Relaxed structures: P4/nmm WO3(001) on P42/nmc HfO2(001)

1 cell of WO3(001) on 2 of HfO2(001), with [010] along [110]; the film is strained by −4.9% and −4.9% in the plane and +4.9% along its normal. The learned potential PET-MAD placed the film on the substrate, for up to three pairs of terminations. DFT then relaxed up to 6 Å on each side of the interface, with the rest of the substrate held and the rest of the film rigid, and the same atoms of each slab alone.

The interface (14 Hf, 64 O and 12 W atoms), relaxed in r2SCAN+rVV10:
90
Lattice="3.5642 3.5642 0 -3.5642 3.5642 0 0 0 57.6" pbc="T T F"
O -1.809 3.572 7.045
O 1.755 3.572 7.045
Hf 1.76 1.789 7.989
Hf 1.76 5.354 7.989
O -0.022 1.791 8.922
O -0.022 5.355 8.922
O -1.803 3.571 9.654
O 1.761 3.571 9.654
Hf -0.024 3.565 10.627
Hf 3.541 3.565 10.627
O -0.004 1.783 11.626
O -0.004 5.347 11.626
O -1.78 3.564 12.224
O 1.784 3.564 12.224
Hf -1.782 1.782 13.237
Hf 1.782 1.782 13.237
O 0 1.782 14.275
O 0 5.346 14.275
O -1.782 3.564 14.775
O 1.782 3.564 14.775
Hf 0 0 15.813
Hf 0 3.564 15.813
O 0 1.782 16.852
O 0 5.346 16.852
O -1.782 3.564 17.351
O 1.782 3.564 17.351
Hf -1.782 1.782 18.389
Hf 1.782 1.782 18.389
O -0.002 1.661 19.375
O 0.002 5.474 19.397
O 1.706 3.572 19.955
O -1.691 3.587 20.062
Hf 3.521 3.596 20.893
Hf 0.033 3.615 21.125
O 0.166 1.758 21.954
O 0.218 5.451 21.986
O 1.986 3.589 22.623
O -1.318 3.615 22.898
Hf -1.307 1.758 23.664
Hf -1.293 5.452 23.693
O 0.449 1.767 24.602
O 0.465 5.435 24.623
O 2.179 3.591 25.455
W 2.163 3.579 27.168
O -1.817 1.818 27.54
O 0.352 3.164 27.525
O -0.986 5.339 27.52
O 0.405 0.433 27.557
W -1.402 3.579 28.021
O 2.167 3.572 29.568
O -1.391 3.582 29.739
W 2.167 3.573 31.296
O -1.77 1.791 31.71
O 0.39 3.191 31.704
O -3.175 3.945 31.712
O -1.013 5.356 31.707
W -1.395 3.575 32.128
O 2.162 3.573 33.691
O -1.395 3.567 33.83
W 2.17 3.572 35.391
O -1.77 1.791 35.822
O 0.39 3.191 35.816
O -3.175 3.945 35.825
O -1.013 5.356 35.819
W -1.395 3.575 36.24
O 2.162 3.573 37.803
O -1.395 3.567 37.943
W 2.17 3.572 39.504
O -1.77 1.791 39.935
O 0.39 3.191 39.929
O -3.175 3.945 39.937
O -1.013 5.356 39.931
W -1.395 3.575 40.352
O 2.162 3.573 41.916
O -1.395 3.567 42.055
W 2.17 3.572 43.616
O -1.77 1.791 44.047
O 0.39 3.191 44.041
O -3.175 3.945 44.05
O -1.013 5.356 44.044
W -1.395 3.575 44.465
O 2.172 3.572 46.06
O -1.391 3.579 46.187
W 2.174 3.572 47.775
O 0.361 0.408 48.288
O 0.422 3.171 48.292
O 1.775 5.325 48.287
O -0.991 5.384 48.289
W -1.389 3.573 48.674
O -1.39 3.578 50.359

The strained slab of P4/nmm WO3(001) alone (36 O and 12 W atoms), relaxed in r2SCAN+rVV10:
48
Lattice="3.5642 3.5642 0 -3.5642 3.5642 0 0 0 38.4" pbc="T T F"
O 2.186 3.577 6.76
W 2.186 3.581 8.444
O 0.436 0.44 8.825
O -1.798 1.831 8.823
O 0.373 3.158 8.83
O -0.958 5.333 8.833
W -1.378 3.581 9.337
O 2.185 3.58 10.899
O -1.381 3.578 11.057
W 2.182 3.577 12.623
O -1.756 1.794 13.037
O 0.404 3.194 13.03
O -3.161 3.948 13.039
O -0.999 5.359 13.033
W -1.381 3.578 13.454
O 2.176 3.576 15.018
O -1.381 3.57 15.157
W 2.183 3.575 16.718
O -1.756 1.794 17.149
O 0.404 3.194 17.143
O -0.999 5.359 17.146
O -3.161 3.948 17.151
W -1.381 3.578 17.567
O 2.176 3.576 19.13
O -1.381 3.57 19.269
W 2.183 3.575 20.83
O -1.756 1.794 21.261
O 0.404 3.194 21.255
O -3.161 3.948 21.264
O -0.999 5.359 21.258
W -1.381 3.578 21.679
O 2.176 3.576 23.242
O -1.381 3.57 23.382
W 2.183 3.575 24.943
O -1.756 1.794 25.374
O 0.404 3.194 25.368
O -3.161 3.948 25.376
O -0.999 5.359 25.37
W -1.381 3.578 25.791
O 2.186 3.575 27.387
O -1.378 3.582 27.513
W 2.188 3.575 29.102
O 0.375 0.411 29.614
O 0.436 3.174 29.619
O 1.789 5.328 29.614
O -0.977 5.387 29.615
W -1.376 3.576 30
O -1.377 3.581 31.686
